Relaxed crystal structures

GaAl11O17 (P63/mmc), relaxed in r2SCAN:
{"group": "P6_3/mmc", "cell": {"a": 5.596, "c": 22.729}, "sites": [["Ga", "2d", "2/3", "1/3", 0.25], ["Al", "12k", 0.8327, 0.6654, 0.106], ["Al", "4f", "1/3", "2/3", 0.0247], ["Al", "4f", "1/3", "2/3", 0.1754], ["Al", "2a", 0, 0, 0], ["O", "12k", 0.1571, 0.3142, 0.0494], ["O", "12k", 0.5022, 0.0044, 0.1446], ["O", "4f", "2/3", "1/3", 0.0551], ["O", "4e", 0, 0, 0.1404], ["O", "2c", "1/3", "2/3", 0.25]]}

Ga3O4 (C2/m), relaxed in r2SCAN:
{"group": "C2/m", "cell": {"a": 12.284, "b": 3.051, "c": 11.497, "beta": 122.71}, "sites": [["Ga", "4i", 0.6412, 0, 0.1696], ["Ga", "4i", 0.875, 0, 0.1109], ["Ga", "4i", 0.4023, 0, 0.3863], ["O", "4i", 0.4071, 0, 0.2272], ["O", "4i", 0.6805, 0, 0.0333], ["O", "4i", 0.0514, 0, 0.1505], ["O", "4i", 0.7939, 0, 0.3427]]}

GaO (Amm2), relaxed in r2SCAN:
{"group": "Amm2", "cell": {"a": 3.073, "b": 9.024, "c": 9.771}, "sites": [["Ga", "4d", 0, 0.1351, 0], ["Ga", "4e", 0.5, 0.1357, 0.2858], ["O", "4e", 0.5, 0.1998, 0.0989], ["O", "4d", 0, 0.2327, 0.3524]]}

Ga3O4 (P2/m), relaxed in r2SCAN:
{"group": "P2/m", "cell": {"a": 10.794, "b": 3.089, "c": 5.801, "beta": 115.2}, "sites": [["Ga", "2m", 0.104, 0, 0.829], ["Ga", "2n", 0.1962, 0.5, 0.3797], ["Ga", "2m", 0.4156, 0, 0.7808], ["O", "2m", 0.1967, 0, 0.1777], ["O", "2m", 0.213, 0, 0.6543], ["O", "2n", 0.0005, 0.5, 0.741], ["O", "2n", 0.3919, 0.5, 0.5874]]}

Ga2AlO4 (C2/m), relaxed in r2SCAN:
{"group": "C2/m", "cell": {"a": 11.989, "b": 2.989, "c": 11.214, "beta": 121.58}, "sites": [["Ga", "4i", 0.6376, 0, 0.1701], ["Al", "4i", 0.8699, 0, 0.1084], ["Ga", "4i", 0.3995, 0, 0.3875], ["O", "4i", 0.3973, 0, 0.2207], ["O", "4i", 0.6815, 0, 0.0324], ["O", "4i", 0.0419, 0, 0.1478], ["O", "4i", 0.7872, 0, 0.3471]]}

Ga5Al7O16 (P63/mmc), relaxed in r2SCAN:
{"group": "P6_3/mmc", "cell": {"a": 5.657, "c": 21.643}, "sites": [["Ga", "2d", "2/3", "1/3", 0.25], ["Ga", "4f", "1/3", "2/3", 0.027], ["Ga", "4f", "1/3", "2/3", 0.1931], ["Al", "12k", 0.8336, 0.6672, 0.1123], ["Al", "2a", 0, 0, 0], ["O", "12k", 0.1524, 0.3048, 0.0534], ["O", "12k", 0.5041, 0.0082, 0.1525], ["O", "4f", "2/3", "1/3", 0.0602], ["O", "4e", 0, 0, 0.1492]]}

NaGa4Al7O16 (P63/mmc), relaxed in r2SCAN:
{"group": "P6_3/mmc", "cell": {"a": 5.661, "c": 21.251}, "sites": [["Na", "2d", "2/3", "1/3", 0.25], ["Ga", "4f", "1/3", "2/3", 0.0273], ["Ga", "4f", "1/3", "2/3", 0.1939], ["Al", "12k", 0.8333, 0.6666, 0.1145], ["Al", "2a", 0, 0, 0], ["O", "12k", 0.1526, 0.3052, 0.0545], ["O", "12k", 0.5064, 0.0128, 0.156], ["O", "4f", "2/3", "1/3", 0.0611], ["O", "4e", 0, 0, 0.1518]]}
